Relaxed surfaces of La2BiO2 (I4/mmm)

Miller indices refer to the conventional cell with roughly a = 4.1 Å, c = 14.2 Å. A slab's termination, or an adsorbate's site, needn't be the most stable one. Unless it was free, the lattice is the bulk crystal's, which may come from another functional.

A (103) slab (3 Bi, 6 La and 6 O atoms), relaxed in RPBE:
15
Lattice="4.1299 0 0 -2.065 9.527 0 0 0 23.484" pbc="T T F"
O 2.065 2.673 7.837
La 0 3.586 8.523
La 2.065 0.447 8.654
Bi 2.065 6.624 8.783
O 0 1.35 9.331
O 2.065 0.065 10.934
Bi 2.065 4.156 11.742
La 0 7.301 11.715
La 0 1.011 11.769
O 2.065 8.247 12.55
O 0 6.962 14.153
Bi 2.065 1.688 14.701
La 2.065 7.865 14.83
La 0 4.726 14.961
O 2.065 5.639 15.647

A (103) slab with N added as an adsorbate (6 Bi, 12 La, 1 N and 12 O atoms), relaxed in RPBE with the first 18 atoms held:
31
Lattice="8.2599 0 0 -2.065 9.527 0 0 0 23.484" pbc="T T F"
O 2.065 2.673 6.587
O 6.195 2.673 6.587
La 0 3.586 7.273
La 4.13 3.586 7.273
La 2.065 0.447 7.404
La 6.195 0.447 7.404
Bi 2.065 6.624 7.533
Bi 6.195 6.624 7.533
O 0 1.35 8.081
O 4.13 1.35 8.081
O 2.065 0.065 9.684
O 6.195 0.065 9.684
La 0 1.011 10.519
La 4.13 1.011 10.519
Bi 2.065 4.156 10.492
Bi 6.195 4.156 10.492
La 0 7.301 10.465
La 4.13 7.301 10.465
O 2.045 8.297 11.28
O 6.221 8.317 11.287
O -0.004 6.78 12.761
O 4.145 7.019 12.893
Bi 6.144 2.012 13.207
Bi 2.147 1.863 13.648
La 1.917 7.938 13.628
La 6.363 7.983 13.638
La -0.024 4.781 13.835
La 4.168 4.946 13.797
N 0.022 9.31 14.145
O 2.039 5.676 14.485
O 6.24 5.749 14.532

A (103) slab with N added as an adsorbate (6 Bi, 12 La, 1 N and 12 O atoms), relaxed in RPBE with the first 18 atoms held:
31
Lattice="8.2599 0 0 -2.065 9.527 0 0 0 23.484" pbc="T T F"
O 2.065 2.673 6.587
O 6.195 2.673 6.587
La 0 3.586 7.273
La 4.13 3.586 7.273
La 2.065 0.447 7.404
La 6.195 0.447 7.404
Bi 2.065 6.624 7.533
Bi 6.195 6.624 7.533
O 0 1.35 8.081
O 4.13 1.35 8.081
O 2.065 0.065 9.684
O 6.195 0.065 9.684
La 0 1.011 10.519
La 4.13 1.011 10.519
Bi 2.065 4.156 10.492
Bi 6.195 4.156 10.492
La 0 7.301 10.465
La 4.13 7.301 10.465
O 6.195 8.174 11.197
O 2.065 8.271 11.294
O -0.005 7.023 12.9
O 4.138 7.042 12.908
N 0 0.959 13.037
Bi 2.113 1.717 13.549
Bi 6.14 1.704 13.545
La 6.204 8.102 13.511
La 2.057 7.916 13.584
La -0.033 4.82 13.719
La 4.169 4.862 13.729
O 6.203 5.643 14.418
O 2.063 5.72 14.41

A (103) slab (6 Bi, 12 La and 12 O atoms), relaxed in RPBE with the first 18 atoms held:
30
Lattice="8.2599 0 0 -2.065 9.527 0 0 0 23.484" pbc="T T F"
O 2.065 2.673 6.587
O 6.195 2.673 6.587
La 0 3.586 7.273
La 4.13 3.586 7.273
La 2.065 0.447 7.404
La 6.195 0.447 7.404
Bi 2.065 6.624 7.533
Bi 6.195 6.624 7.533
O 0 1.35 8.081
O 4.13 1.35 8.081
O 2.065 0.065 9.684
O 6.195 0.065 9.684
La 0 1.011 10.519
La 4.13 1.011 10.519
Bi 2.065 4.156 10.492
Bi 6.195 4.156 10.492
La 0 7.301 10.465
La 4.13 7.301 10.465
O 2.066 8.247 11.302
O 6.194 8.247 11.302
O 0 6.96 12.904
O 4.13 6.962 12.902
Bi 2.076 1.695 13.443
Bi 6.188 1.7 13.434
La 2.064 7.865 13.581
La 6.196 7.866 13.581
La 0.001 4.725 13.712
La 4.13 4.726 13.707
O 2.066 5.639 14.401
O 6.196 5.643 14.395
